Relaxed structures: ZnSe/Si0.125Ge0.875 on Ge(110)

Each layer is strained to the substrate's lattice, and an alloy is one quasirandom cell.

A superlattice of the two layers (Ge56Se32Si8Zn32), relaxed in r2SCAN:
128
Lattice="7.9903 0 0 0 11.3 0 0 0 31.827" pbc="T T T"
Zn 0.002 5.631 0.945
Zn 3.99 5.636 0.937
Zn 0.003 11.278 0.925
Zn 3.99 11.28 0.943
Se 1.997 4.145 1.019
Se 5.991 4.145 1.019
Se 1.998 9.791 1.018
Se 5.991 9.791 1.019
Se 3.995 1.261 3.038
Se 7.987 1.258 3.027
Zn 1.995 2.656 2.996
Zn 5.992 2.663 3
Se 3.995 6.91 3.037
Se 7.987 6.911 3.04
Zn 1.996 8.306 2.997
Zn 5.991 8.313 3.001
Se 1.995 4.09 4.981
Se 5.991 4.092 4.986
Zn 3.993 5.5 5.022
Zn 7.989 5.5 5.023
Se 1.996 9.743 4.981
Se 5.991 9.744 4.986
Zn 3.993 11.151 5.022
Zn 7.989 11.154 5.018
Se -0.001 1.267 7.009
Se 3.994 1.27 7.004
Zn 1.995 2.678 6.976
Zn 5.992 2.676 6.977
Se -0.001 6.92 7.005
Se 3.994 6.92 7.006
Zn 1.996 8.33 6.975
Zn 5.992 8.329 6.977
Se 1.996 4.093 8.968
Se 5.993 4.094 8.967
Zn 0 5.503 8.993
Zn 3.994 5.502 8.996
Se 1.997 9.744 8.969
Se 5.993 9.745 8.968
Zn 0 11.155 9.005
Zn 3.994 11.153 8.992
Zn 5.993 8.324 10.95
Se 0.001 1.268 11.006
Se 3.995 1.27 10.981
Zn 1.999 2.679 10.955
Zn 5.993 2.678 10.951
Se 0.001 6.917 10.984
Se 3.995 6.916 10.99
Zn 1.998 8.326 10.953
Se 1.999 4.085 12.944
Se 5.993 4.086 12.937
Se 2.001 9.734 12.94
Se 5.992 9.735 12.934
Zn 0.001 5.484 12.966
Zn 3.996 5.495 12.983
Zn 0.001 11.124 12.984
Zn 3.996 11.134 12.958
Se 3.999 1.317 14.932
Se 0 6.972 14.936
Se 0 1.299 15
Zn 2.009 2.801 15.038
Zn 5.985 2.81 15.033
Se 3.998 6.99 14.958
Zn 6.008 8.477 15.048
Zn 1.986 8.471 15.052
Ge 1.995 4.277 16.912
Ge 5.998 4.284 16.91
Ge 1.948 9.976 16.915
Ge 6.045 9.981 16.913
Ge 3.992 0.023 17.057
Si 0.005 0.083 17.06
Ge 0.006 5.681 17.057
Ge 3.992 5.675 17.069
Si 0.01 1.557 18.918
Ge 3.986 1.587 18.938
Ge 0.012 7.237 18.944
Ge 3.985 7.247 18.94
Ge 6.028 2.948 18.954
Ge 1.962 2.98 18.984
Ge 5.999 8.639 18.952
Ge 1.993 8.674 18.981
Ge 0.028 0.143 20.881
Ge 3.969 0.122 20.905
Si 1.99 4.377 20.934
Ge 6.001 4.375 20.932
Ge 0.028 5.77 20.908
Ge 3.968 5.767 20.903
Si 1.993 10.048 20.937
Ge 5.998 10.043 20.936
Ge 0.009 1.544 22.906
Ge 3.986 1.566 22.882
Ge 1.992 2.99 22.892
Ge 5.998 2.959 22.915
Ge 0.01 7.216 22.882
Ge 3.986 7.223 22.886
Ge 6.002 8.627 22.919
Ge 1.989 8.66 22.895
Si 0.006 0.178 24.892
Ge 3.99 0.153 24.872
Ge 1.994 4.383 24.901
Ge 5.997 4.384 24.901
Ge 0.006 5.803 24.873
Ge 3.99 5.798 24.874
Ge 1.965 10.072 24.903
Ge 6.026 10.071 24.903
Si 0.008 1.542 26.822
Ge 3.988 1.562 26.86
Ge 6.025 2.932 26.879
Ge 1.965 2.959 26.9
Ge 0.008 7.213 26.863
Ge 3.987 7.222 26.852
Ge 1.993 8.648 26.902
Ge 5.997 8.621 26.882
Ge 3.966 0.142 28.842
Ge 0.029 0.164 28.791
Si 1.991 4.397 28.841
Ge 6 4.398 28.848
Ge 0.03 5.79 28.842
Ge 3.966 5.782 28.823
Si 1.992 10.066 28.846
Ge 5.998 10.067 28.855
Ge 5.992 2.837 30.727
Ge 1.997 2.874 30.706
Ge 1.994 8.526 30.701
Ge 5.995 8.489 30.723
Ge 0.013 1.456 30.869
Ge 3.98 1.46 30.895
Ge 0.013 7.108 30.895
Ge 3.98 7.107 30.878
